Relaxed crystal structures

Sc2FeRh5B2 (P4/mbm), relaxed in PBE:
{"group": "P4/mbm", "cell": {"a": 9.288, "c": 3.082}, "sites": [["Sc", "4g", 0.1752, 0.6752, 0], ["Fe", "2a", 0, 0, 0], ["Rh", "2c", 0, 0.5, 0.5], ["Rh", "8j", 0.0707, 0.216, 0.5], ["B", "4g", 0.3755, 0.8755, 0]]}
